Relaxed structures: P63/mmc MoS2(0001) on P-4m2 Si3Ge(112) [diamond structure (110)]

10 cells of MoS2(0001) on 2 of Si3Ge(112), with [1-100] along [1-10]; the film is strained by −0.5% and −2.3% in the plane and +1.3% along its normal. The learned potential PET-MAD placed the film on the substrate, for up to three pairs of terminations. DFT then relaxed up to 6 Å on each side of the interface, with the rest of the substrate held and the rest of the film rigid, and the same atoms of each slab alone.

The interface (24 Ge, 8 H, 40 Mo, 80 S and 72 Si atoms), relaxed in r2SCAN+rVV10:
224
Lattice="5.4703 0 0 0 15.5087 0 0 0 60.48" pbc="T T F"
H 3.58 1.839 6.997
H 0.528 3.796 6.983
H 3.625 5.804 6.967
H 0.485 7.722 7.009
H 3.58 9.593 6.997
H 0.528 11.55 6.983
H 3.625 13.559 6.967
H 0.485 15.477 7.009
Si 2.723 1.865 8.223
Si 1.407 3.798 8.19
Ge 2.717 5.775 8.207
Si 1.353 7.719 8.226
Si 2.723 9.62 8.223
Si 1.407 11.552 8.19
Ge 2.717 13.53 8.207
Si 1.353 15.473 8.226
Si 4.115 1.853 10.11
Ge 0.006 3.818 10.119
Si 4.096 5.774 10.146
Si 5.467 7.686 10.138
Si 4.115 9.607 10.11
Ge 0.006 11.573 10.119
Si 4.096 13.529 10.146
Si 5.467 15.441 10.138
Si 1.374 7.663 12.043
Si 1.374 15.418 12.043
Ge 2.735 1.874 12.062
Si 1.366 3.836 12.085
Si 2.737 5.747 12.067
Ge 2.735 9.629 12.062
Si 1.366 11.59 12.085
Si 2.737 13.502 12.067
Si 4.103 1.885 14.018
Si 0 3.805 13.999
Si 4.103 5.724 13.979
Ge 0 7.682 13.999
Si 4.103 9.64 14.018
Si 0 11.559 13.999
Si 4.103 13.478 13.979
Ge 0 15.436 13.999
Si 2.735 1.875 15.937
Si 1.368 3.794 15.918
Ge 2.735 5.752 15.937
Si 2.735 9.629 15.937
Si 1.368 11.549 15.918
Ge 2.735 13.507 15.937
Si 1.368 7.71 15.957
Si 1.368 15.465 15.957
Si 4.103 1.865 17.857
Ge 0 3.823 17.876
Si 4.103 5.781 17.895
Si 0 7.7 17.876
Si 4.103 9.619 17.857
Ge 0 11.577 17.876
Si 4.103 13.535 17.895
Si 0 15.454 17.876
Ge 2.735 1.893 19.814
Si 1.368 3.851 19.834
Si 2.735 5.77 19.814
Si 1.368 7.69 19.795
Ge 2.735 9.648 19.814
Si 1.368 11.606 19.834
Si 2.735 13.525 19.814
Si 1.368 15.444 19.795
Si 4.103 5.76 21.734
Si 4.103 13.514 21.734
Si 4.103 1.922 21.772
Si 0 3.841 21.753
Ge 0 7.718 21.753
Si 4.103 9.676 21.772
Si 0 11.595 21.753
Ge 0 15.472 21.753
Si 2.735 1.911 23.692
Si 1.368 3.831 23.672
Ge 2.735 5.789 23.692
Si 1.368 7.746 23.711
Si 2.735 9.666 23.692
Si 1.368 11.585 23.672
Ge 2.735 13.543 23.692
Si 1.368 15.501 23.711
Si 4.101 1.892 25.61
Si 5.468 7.734 25.635
Si 4.101 9.653 25.611
Si 5.464 15.486 25.637
Ge 0.027 3.84 25.661
Si 4.115 5.802 25.654
Ge 0.017 11.603 25.657
Si 4.101 13.562 25.66
Ge 2.705 1.879 27.573
Si 2.691 5.81 27.551
Si 1.297 7.704 27.603
Ge 2.688 9.653 27.56
Si 2.665 13.565 27.553
Si 1.272 15.463 27.623
Si 1.379 3.865 27.669
Si 1.345 11.625 27.673
Si 4.5 5.824 28.986
Si 4.521 9.648 29.028
Si 4.48 13.572 28.984
Si 4.537 1.855 29.055
Si 0.077 3.861 29.621
Si 0.076 11.629 29.66
Ge 0.22 7.726 29.799
Ge 0.225 15.435 29.865
S 1.044 10.439 32.748
S 3.764 11.997 32.732
S 1.041 13.553 32.728
S 3.763 15.115 32.729
S 1.045 1.173 32.753
S 3.769 2.713 32.752
S 1.051 4.263 32.777
S 3.774 5.805 32.771
S 1.052 7.343 32.805
S 3.768 8.893 32.761
Mo 4.69 1.151 34.308
Mo 1.956 2.707 34.34
Mo 4.7 4.252 34.334
Mo 4.697 7.354 34.345
Mo 1.956 8.905 34.348
Mo 4.693 10.456 34.313
Mo 1.949 12.004 34.309
Mo 4.688 13.557 34.292
Mo 1.948 15.109 34.305
Mo 1.961 5.799 34.366
S 1.032 1.14 35.889
S 3.781 2.69 35.896
S 1.037 4.243 35.923
S 3.788 5.799 35.917
S 1.041 7.359 35.929
S 3.782 8.919 35.904
S 1.032 10.469 35.896
S 3.772 12.015 35.873
S 1.028 13.559 35.873
S 3.77 15.102 35.87
S 4.674 1.157 39.018
S 1.939 2.708 39.018
S 4.674 4.259 39.018
S 1.939 5.81 39.018
S 4.674 7.361 39.018
S 1.939 8.912 39.018
S 4.674 10.462 39.018
S 1.939 12.013 39.018
S 4.674 13.564 39.018
S 1.939 15.115 39.018
Mo 1.024 1.157 40.586
Mo 3.759 2.708 40.586
Mo 1.024 4.259 40.586
Mo 3.759 5.81 40.586
Mo 1.024 7.361 40.586
Mo 3.759 8.912 40.586
Mo 1.024 10.463 40.586
Mo 3.759 12.013 40.586
Mo 1.024 13.564 40.586
Mo 3.759 15.115 40.586
S 4.675 1.158 42.154
S 1.94 2.709 42.154
S 4.675 4.26 42.154
S 1.94 5.81 42.154
S 4.675 7.361 42.154
S 1.94 8.912 42.154
S 4.675 10.463 42.154
S 1.94 12.014 42.154
S 4.675 13.565 42.154
S 1.94 15.116 42.154
S 1.028 1.16 45.3
S 3.763 2.711 45.3
S 1.028 4.262 45.3
S 3.763 5.813 45.3
S 1.028 7.363 45.3
S 3.763 8.914 45.3
S 1.028 10.465 45.3
S 3.763 12.016 45.3
S 1.028 13.567 45.3
S 3.763 15.118 45.3
Mo 4.679 1.159 46.868
Mo 1.944 2.71 46.868
Mo 4.679 4.26 46.868
Mo 1.944 5.811 46.868
Mo 4.679 7.362 46.868
Mo 1.944 8.913 46.868
Mo 4.679 10.464 46.868
Mo 1.944 12.015 46.868
Mo 4.679 13.566 46.868
Mo 1.944 15.117 46.868
S 1.027 1.159 48.436
S 3.762 2.71 48.436
S 1.027 4.261 48.436
S 3.762 5.811 48.436
S 1.027 7.362 48.436
S 3.762 8.913 48.436
S 1.027 10.464 48.436
S 3.762 12.015 48.436
S 1.027 13.566 48.436
S 3.762 15.117 48.436
S 4.675 1.158 51.488
S 1.94 2.709 51.488
S 4.675 4.26 51.488
S 1.94 5.811 51.488
S 4.675 7.361 51.488
S 1.94 8.912 51.488
S 4.675 10.463 51.488
S 1.94 12.014 51.488
S 4.675 13.565 51.488
S 1.94 15.116 51.488
Mo 1.024 1.156 53.055
Mo 3.759 2.707 53.055
Mo 1.024 4.258 53.055
Mo 3.759 5.809 53.055
Mo 1.024 7.36 53.055
Mo 3.759 8.911 53.055
Mo 1.024 10.461 53.055
Mo 3.759 12.012 53.055
Mo 1.024 13.563 53.055
Mo 3.759 15.114 53.055
S 4.674 1.158 54.623
S 1.939 2.708 54.623
S 4.674 4.259 54.623
S 1.939 5.81 54.623
S 4.674 7.361 54.623
S 1.939 8.912 54.623
S 4.674 10.463 54.623
S 1.939 12.014 54.623
S 4.674 13.565 54.623
S 1.939 15.115 54.623

The strained slab of P63/mmc MoS2(0001) alone (40 Mo and 80 S atoms), relaxed in r2SCAN+rVV10:
120
Lattice="5.4703 0 0 0 15.5087 0 0 0 35.84" pbc="T T F"
S 0.839 1.227 7.026
S 3.573 2.778 7.027
S 0.839 4.329 7.026
S 3.573 5.88 7.027
S 0.839 7.43 7.026
S 3.573 8.981 7.026
S 0.838 10.532 7.026
S 3.573 12.083 7.026
S 0.839 13.634 7.026
S 3.573 15.184 7.026
Mo 4.489 1.225 8.593
Mo 1.754 2.777 8.593
Mo 4.489 4.327 8.594
Mo 1.754 5.878 8.594
Mo 4.489 7.429 8.593
Mo 1.754 8.98 8.594
Mo 4.488 10.531 8.593
Mo 1.753 12.082 8.593
Mo 4.489 13.633 8.593
Mo 1.754 15.183 8.593
S 0.837 1.226 10.159
S 3.573 2.777 10.16
S 0.837 4.329 10.161
S 3.573 5.88 10.16
S 0.838 7.43 10.16
S 3.573 8.981 10.16
S 0.837 10.533 10.16
S 3.572 12.084 10.16
S 0.837 13.634 10.16
S 3.573 15.184 10.16
S 4.487 1.228 13.209
S 1.751 2.779 13.209
S 4.487 4.33 13.209
S 1.751 5.881 13.209
S 4.487 7.432 13.209
S 1.751 8.983 13.209
S 4.487 10.534 13.209
S 1.751 12.085 13.209
S 4.487 13.635 13.209
S 1.751 15.186 13.209
Mo 0.836 1.228 14.777
Mo 3.571 2.779 14.777
Mo 0.836 4.33 14.777
Mo 3.571 5.881 14.777
Mo 0.836 7.432 14.777
Mo 3.571 8.983 14.777
Mo 0.836 10.534 14.777
Mo 3.571 12.085 14.777
Mo 0.836 13.635 14.777
Mo 3.571 15.186 14.777
S 4.487 1.229 16.345
S 1.752 2.78 16.345
S 4.487 4.331 16.345
S 1.752 5.882 16.345
S 4.487 7.433 16.345
S 1.752 8.983 16.345
S 4.487 10.534 16.345
S 1.752 12.085 16.345
S 4.487 13.636 16.345
S 1.752 15.187 16.345
S 0.84 1.231 19.491
S 3.575 2.782 19.491
S 0.84 4.333 19.491
S 3.575 5.884 19.491
S 0.84 7.435 19.491
S 3.575 8.985 19.491
S 0.84 10.536 19.491
S 3.575 12.087 19.491
S 0.84 13.638 19.491
S 3.575 15.189 19.491
Mo 4.491 1.23 21.059
Mo 1.756 2.781 21.059
Mo 4.491 4.332 21.059
Mo 1.756 5.883 21.059
Mo 4.491 7.433 21.059
Mo 1.756 8.984 21.059
Mo 4.491 10.535 21.059
Mo 1.756 12.086 21.059
Mo 4.491 13.637 21.059
Mo 1.756 15.188 21.059
S 0.839 1.23 22.627
S 3.575 2.781 22.627
S 0.839 4.332 22.627
S 3.575 5.883 22.627
S 0.839 7.434 22.627
S 3.575 8.984 22.627
S 0.839 10.535 22.627
S 3.575 12.086 22.627
S 0.839 13.637 22.627
S 3.575 15.188 22.627
S 4.487 1.229 25.679
S 1.752 2.78 25.679
S 4.487 4.331 25.679
S 1.752 5.882 25.679
S 4.487 7.433 25.679
S 1.752 8.984 25.679
S 4.487 10.534 25.679
S 1.752 12.085 25.679
S 4.487 13.636 25.679
S 1.752 15.187 25.679
Mo 0.836 1.228 27.247
Mo 3.571 2.778 27.247
Mo 0.836 4.329 27.247
Mo 3.571 5.88 27.247
Mo 0.836 7.431 27.247
Mo 3.571 8.982 27.247
Mo 0.836 10.533 27.247
Mo 3.571 12.084 27.247
Mo 0.836 13.635 27.247
Mo 3.571 15.185 27.247
S 4.486 1.229 28.814
S 1.751 2.78 28.814
S 4.486 4.331 28.814
S 1.751 5.881 28.814
S 4.486 7.432 28.814
S 1.751 8.983 28.814
S 4.486 10.534 28.814
S 1.751 12.085 28.814
S 4.486 13.636 28.814
S 1.751 15.187 28.814
